Relaxed surfaces of LiFe2Ga4 (I4/mmm)

Miller indices refer to the conventional cell with roughly a = 5.9 Å, c = 5.7 Å. A slab's termination, or an adsorbate's site, needn't be the most stable one. Unless it was free, the lattice is the bulk crystal's, which may come from another functional.

A (101) slab (6 Fe, 12 Ga and 3 Li atoms, net moment 0.4 μB), relaxed in r2SCAN with the first 7 atoms held:
21
Lattice="5.0668 0 0 -1.562 4.82 0 0 0 24.368" pbc="T T F"
Ga 0.591 1.413 11.161
Fe -0.19 3.823 11.161
Ga 2.343 3.823 11.161
Ga 2.152 0.277 13.207
Li 4.686 0.277 13.207
Fe 1.371 2.687 13.207
Ga 3.905 2.687 13.207
Li -0.125 3.775 6.368
Fe 3.423 1.196 7.25
Ga 0.877 1.402 7.253
Ga 2.442 3.553 7.253
Ga 2.384 0.091 9.167
Fe 4.937 0.095 9.174
Ga 4.153 2.524 9.167
Fe 2.935 1.55 15.17
Ga 0.425 1.672 15.346
Ga 2.045 3.9 15.346
Ga 1.908 0.258 17.186
Fe 4.423 0.468 17.192
Ga 3.848 2.925 17.186
Li 1.354 2.7 18.131

A (112) slab (10 Fe, 20 Ga and 5 Li atoms), relaxed in r2SCAN:
35
Lattice="5.0668 0 0 0 8.4281 0 0 0 25.8387" pbc="T T F"
Ga 2.762 5.989 7.208
Li 2.946 0.291 7.397
Fe 0.183 6.254 7.416
Ga 1.237 4.044 8.086
Ga 0.529 0.088 8.417
Ga 3.925 1.833 9.399
Fe 1.425 2.121 9.473
Fe 1.486 6.316 9.518
Ga 3.974 6.714 9.508
Li 4.445 4.277 9.928
Ga 2.225 0.034 10.545
Ga 1.999 4.203 10.754
Ga 0.352 2.203 11.703
Fe 2.904 2.109 11.808
Ga 0.38 6.207 11.757
Fe 2.931 6.347 11.785
Li 1.18 0.005 12.918
Ga 3.713 0.012 12.919
Ga 3.713 4.226 12.918
Fe 4.522 2.109 14.028
Ga 2.007 2.203 14.134
Ga 1.98 6.207 14.08
Fe 4.495 6.347 14.052
Ga 0.36 4.203 15.083
Ga 0.134 0.034 15.292
Li 2.981 4.277 15.908
Fe 0.874 6.316 16.319
Ga 3.452 6.714 16.329
Ga 3.501 1.834 16.438
Fe 0.934 2.121 16.364
Ga 1.83 0.088 17.42
Ga 1.122 4.044 17.751
Li 4.48 0.292 18.44
Fe 2.176 6.254 18.421
Ga 4.665 5.99 18.629

A (110) slab (12 Fe, 24 Ga and 6 Li atoms), relaxed in r2SCAN:
42
Lattice="5.6264 0 0 0 8.4281 0 0 0 26.7822" pbc="T T F"
Li 2.813 2.109 6.985
Ga 1.516 6.205 7.084
Ga 4.111 6.205 7.084
Ga 1.484 8.395 8.924
Ga 4.142 8.395 8.924
Ga 1.368 4.048 8.964
Ga 4.259 4.048 8.964
Fe 0 6.281 9.04
Fe 0 1.954 9.262
Fe 2.813 6.166 9.263
Fe 2.813 2.05 9.409
Li 0 8.331 11.091
Li 2.813 4.117 11.195
Ga 1.355 6.19 11.224
Ga 4.271 6.19 11.224
Ga 1.384 2.019 11.378
Ga 4.242 2.019 11.378
Fe 0 6.217 13.329
Fe 2.813 6.212 13.294
Ga 1.408 4.108 13.42
Ga 4.218 4.108 13.42
Ga 1.408 8.322 13.36
Ga 4.218 8.322 13.36
Fe 0 2.003 13.451
Fe 2.813 1.998 13.486
Ga 1.384 6.233 15.402
Ga 4.242 6.233 15.402
Ga 1.355 1.976 15.555
Ga 4.271 1.976 15.555
Li 2.813 8.33 15.585
Li 0 4.117 15.689
Fe 2.813 6.264 17.371
Fe 2.813 1.952 17.517
Fe 0 6.167 17.518
Fe 0 2.066 17.74
Ga 1.368 8.261 17.815
Ga 4.259 8.261 17.815
Ga 1.484 4.18 17.856
Ga 4.142 4.18 17.856
Ga 1.515 1.99 19.696
Ga 4.111 1.99 19.696
Li 2.813 6.323 19.795

A (211) slab (20 Fe, 40 Ga and 10 Li atoms, net moment 0.6 μB), relaxed in r2SCAN with the first 20 atoms held:
70
Lattice="8.1959 0 0 0.471 10.1227 0 0 0 26.1832" pbc="T T F"
Ga 2.284 0.676 11.887
Ga 6.382 0.676 11.887
Fe 2.402 3.206 11.887
Ga 2.52 5.737 11.887
Ga 6.618 5.737 11.887
Fe 2.638 8.268 11.887
Ga 0.353 2.329 13.092
Ga 4.451 2.329 13.092
Fe 0.471 4.86 13.092
Li 4.569 4.86 13.092
Ga 0.589 7.39 13.092
Ga 4.687 7.39 13.092
Fe 0.707 9.921 13.092
Li 4.804 9.921 13.092
Fe 6.5 1.452 14.296
Ga 2.52 3.983 14.296
Ga 6.618 3.983 14.296
Fe 6.736 6.513 14.296
Ga 2.755 9.044 14.296
Ga 6.853 9.044 14.296
Li 3.688 8.462 6.906
Ga 6.338 4.194 7.137
Ga 6.615 9.019 7.244
Ga 8.258 5.945 7.974
Ga 0.036 0.755 8.068
Ga 4.798 6.038 8.184
Ga 4.297 0.425 8.304
Fe 8.318 3.333 8.385
Fe 0.476 8.352 8.396
Li 2.404 5.024 8.77
Fe 2.575 10.115 9.249
Ga 2.318 2.451 9.298
Ga 2.702 7.633 9.282
Ga 6.256 2.396 9.398
Fe 6.525 4.97 9.599
Ga 6.603 7.517 9.599
Fe 6.806 10.03 9.596
Ga 4.426 3.987 10.53
Li 0.601 6.55 10.495
Li 0.26 1.503 10.555
Fe 4.265 1.462 10.648
Ga 4.687 9.051 10.604
Ga 0.315 4.031 10.743
Fe 4.52 6.52 10.689
Ga 0.582 9.106 10.751
Ga 0.452 0.647 15.402
Fe 4.603 3.132 15.436
Ga 0.668 5.709 15.437
Fe 4.804 8.201 15.427
Ga 4.666 5.685 15.542
Li 0.448 3.181 15.64
Ga 4.515 0.602 15.659
Li 0.609 8.296 15.753
Fe 2.677 4.739 16.72
Ga 6.707 7.126 16.66
Ga 2.789 7.243 16.697
Fe 2.921 9.77 16.734
Ga 2.665 2.208 16.827
Ga 6.524 2.206 16.846
Fe 0.499 1.376 17.677
Ga 4.867 4.047 17.719
Fe 0.708 6.38 17.797
Ga 5.003 8.947 17.851
Ga 0.758 3.846 18.152
Ga 1.127 8.923 18.243
Ga 6.718 0.216 18.546
Ga 6.858 5.422 18.808
Li 4.216 6.375 18.846
Fe 7.019 7.935 18.915
Li 2.725 0.648 19.184
